Relaxed structures from a DFT study of a free-standing (011) film of 8 cation layers cut from polar orthorhombic (Pca21) ZrO2; polar axis c, with 2 × (OH⁻ added on the positive face and H⁺ added on the negative face) per 38 Å² cell

They can include metastable forms, forms that only their symmetry keeps from distorting, and reference structures, such as a clean host or a free molecule. Many lattices were held, and may come from another functional. Learned potentials proposed many of the starting structures, and made any amorphous part.

A film (4 H, 34 O and 16 Zr atoms), relaxed in r2SCAN+rVV10:
54
Lattice="5.2732 0 0 0 7.1749 0 0 0 28.4" pbc="T T F"
H 3.87 5.524 7.008
H 1.757 5.515 7.105
O 4.821 5.401 7.166
O 4.068 1.614 7.704
O 1.999 6.204 7.731
O 1.28 1.965 8.107
Zr 0.146 0.178 8.181
Zr 5.023 3.402 8.242
O 3.145 3.827 8.847
Zr 2.765 1.737 9.624
O 0.616 4.522 9.622
O 3.938 6.989 9.566
O 1.273 0.15 9.928
Zr 2.463 5.442 9.897
O 4.712 2.262 10.252
O 2.084 2.822 11.204
O 3.931 5.168 11.371
Zr 5.077 7.08 11.536
Zr 0.207 3.61 11.616
O 1.346 5.55 11.754
O 3.184 0.524 11.977
O 0.507 1.34 12.763
O 3.988 3.412 13.158
Zr 2.447 1.825 13.3
Zr 2.817 5.32 13.253
O 1.329 3.766 13.524
O 4.71 6.16 13.613
O 2.075 6.873 14.381
O 3.909 1.627 14.941
Zr 5.105 3.504 14.97
Zr 0.191 0.034 15.12
O 1.273 1.951 15.318
O 3.261 4.529 15.326
O 0.602 5.162 15.988
Zr 2.803 1.696 16.719
O 4.02 7.005 16.782
Zr 2.424 5.354 16.887
O 4.595 2.883 17.037
O 1.407 0.106 17.203
O 1.943 3.38 17.696
O 3.885 5.173 18.564
Zr 5.081 7.011 18.598
O 3.535 1.324 18.747
Zr 0.106 3.44 18.721
O 1.18 5.37 19.134
O 0.872 1.546 19.487
Zr 2.875 5.175 20.35
Zr 2.656 1.549 20.451
O 4.045 3.392 20.482
O 4.109 6.825 20.575
O 1.69 3.451 21.207
H 0.736 3.451 21.392
H 0.817 6.903 21.388
O 1.791 6.931 21.379

A film (4 H, 34 O and 16 Zr atoms), relaxed in r2SCAN+rVV10:
54
Lattice="5.2732 0 0 0 7.1749 0 0 0 28.3" pbc="T T F"
H 3.172 1.493 7.028
H 2.207 5.648 7.013
O 5.017 5.349 7.121
O 4.086 1.594 7.34
O 2.121 6.282 7.73
Zr 0.172 0.005 8.038
O 1.248 1.915 7.961
Zr 5.069 3.561 8.013
O 3.223 3.745 8.812
O 0.691 4.388 9.533
O 3.948 7.021 9.459
Zr 2.733 1.746 9.624
O 1.268 0.108 9.825
Zr 2.495 5.457 9.807
O 4.654 2.101 10.388
O 2.026 2.671 11.199
O 3.964 5.162 11.242
Zr 5.074 7.101 11.468
Zr 0.175 3.613 11.556
O 1.362 5.525 11.631
O 3.156 0.37 12.038
O 0.516 1.177 12.861
O 3.965 3.399 13.051
Zr 2.821 5.343 13.182
Zr 2.448 1.814 13.28
O 1.31 3.754 13.413
O 4.75 6.028 13.571
O 2.119 6.793 14.445
O 3.917 1.641 14.856
Zr 5.101 3.534 14.898
Zr 0.191 0.044 15.021
O 1.294 1.977 15.226
O 3.231 4.463 15.243
O 0.575 5.151 15.958
Zr 2.805 1.728 16.646
O 4.022 7.026 16.672
Zr 2.429 5.407 16.77
O 4.623 2.86 16.962
O 1.39 0.147 17.099
O 1.974 3.408 17.622
O 3.896 5.203 18.445
Zr 5.086 7.042 18.498
Zr 0.137 3.498 18.62
O 3.487 1.286 18.657
O 1.2 5.42 19.019
O 0.851 1.587 19.396
Zr 2.896 5.208 20.24
Zr 2.637 1.586 20.354
O 4.047 3.416 20.361
O 4.146 6.818 20.49
O 1.686 3.494 21.093
H 0.734 3.495 21.287
H 0.826 6.929 21.274
O 1.801 6.967 21.271

A film (4 H, 34 O and 16 Zr atoms), relaxed in r2SCAN+rVV10:
54
Lattice="5.2732 0 0 0 7.1749 0 0 0 29" pbc="T T F"
H 2.126 0.633 6.995
H 0.471 5.538 7.029
O 1.48 7.116 7.172
O 5.085 5.366 7.724
O 3.99 1.764 8.295
Zr 0.102 0.351 8.62
O 1.226 2.135 8.773
Zr 5.011 3.562 8.805
O 3.17 3.924 9.54
O 3.841 6.959 10.036
Zr 2.745 1.76 10.216
O 0.611 4.51 10.292
O 1.251 0.094 10.365
Zr 2.461 5.472 10.634
O 4.68 2.144 10.967
O 2.071 2.821 11.828
O 3.939 5.207 12.02
Zr 5.046 7.149 12.069
Zr 0.184 3.594 12.235
O 1.315 5.609 12.404
O 3.134 0.497 12.559
O 0.491 1.331 13.375
O 3.965 3.427 13.773
Zr 2.43 1.834 13.906
Zr 2.804 5.356 13.898
O 1.309 3.774 14.126
O 4.681 6.187 14.247
O 2.065 6.905 15.014
O 3.893 1.653 15.551
Zr 5.089 3.531 15.585
Zr 0.168 0.062 15.731
O 1.258 1.981 15.924
O 3.238 4.546 15.947
O 0.585 5.186 16.604
Zr 2.785 1.724 17.329
O 4.001 7.032 17.396
Zr 2.404 5.386 17.506
O 4.582 2.903 17.651
O 1.389 0.138 17.82
O 1.929 3.407 18.31
O 3.872 5.201 19.177
Zr 5.064 7.042 19.211
Zr 0.092 3.47 19.334
O 3.513 1.348 19.36
O 1.168 5.401 19.744
O 0.854 1.578 20.104
Zr 2.863 5.205 20.964
Zr 2.639 1.58 21.064
O 4.031 3.421 21.094
O 4.098 6.852 21.19
O 1.676 3.483 21.822
H 0.722 3.483 22.005
H 0.802 6.933 21.998
O 1.776 6.961 21.991

A film (4 H, 34 O and 16 Zr atoms), relaxed in r2SCAN+rVV10:
54
Lattice="5.2732 0 0 0 7.1749 0 0 0 28.2" pbc="T T F"
H 3.848 5.549 7.024
H 1.733 5.541 7.109
O 4.797 5.421 7.191
O 4.057 1.631 7.706
O 1.983 6.228 7.734
O 1.261 1.979 8.106
Zr 0.128 0.197 8.202
Zr 5.007 3.42 8.25
O 3.136 3.836 8.869
Zr 2.745 1.753 9.609
O 0.632 4.515 9.619
O 3.912 7.026 9.589
O 1.259 0.161 9.944
Zr 2.463 5.476 9.903
O 4.687 2.263 10.292
O 2.042 2.714 11.237
O 3.94 5.161 11.347
Zr 0.204 3.645 11.619
Zr 5.078 7.046 11.582
O 1.366 5.539 11.745
O 3.199 0.402 12.144
O 0.548 1.15 12.921
O 3.998 3.387 13.119
Zr 2.47 1.851 13.333
Zr 2.835 5.307 13.286
O 1.316 3.753 13.49
O 4.761 6.003 13.666
O 2.126 6.706 14.579
O 3.933 1.63 14.915
Zr 5.115 3.511 14.994
Zr 0.205 0.06 15.085
O 1.329 1.977 15.264
O 3.235 4.384 15.336
O 0.555 5.103 16.09
Zr 2.816 1.728 16.719
O 4 7.015 16.703
Zr 2.441 5.443 16.814
O 1.344 0.195 17.076
O 4.639 2.765 17.097
O 2.006 3.378 17.7
O 3.882 5.191 18.524
Zr 5.095 7.065 18.49
Zr 0.222 3.621 18.662
O 3.329 1.075 18.814
O 1.274 5.536 18.842
O 0.646 1.613 19.386
Zr 2.74 5.314 20.29
Zr 2.373 1.697 20.373
O 4.068 3.395 20.558
O 4.595 6.456 20.593
O 1.555 3.674 20.686
H 4.876 3.385 21.102
H 0.098 6.586 21.162
O 2.044 7.051 21.176
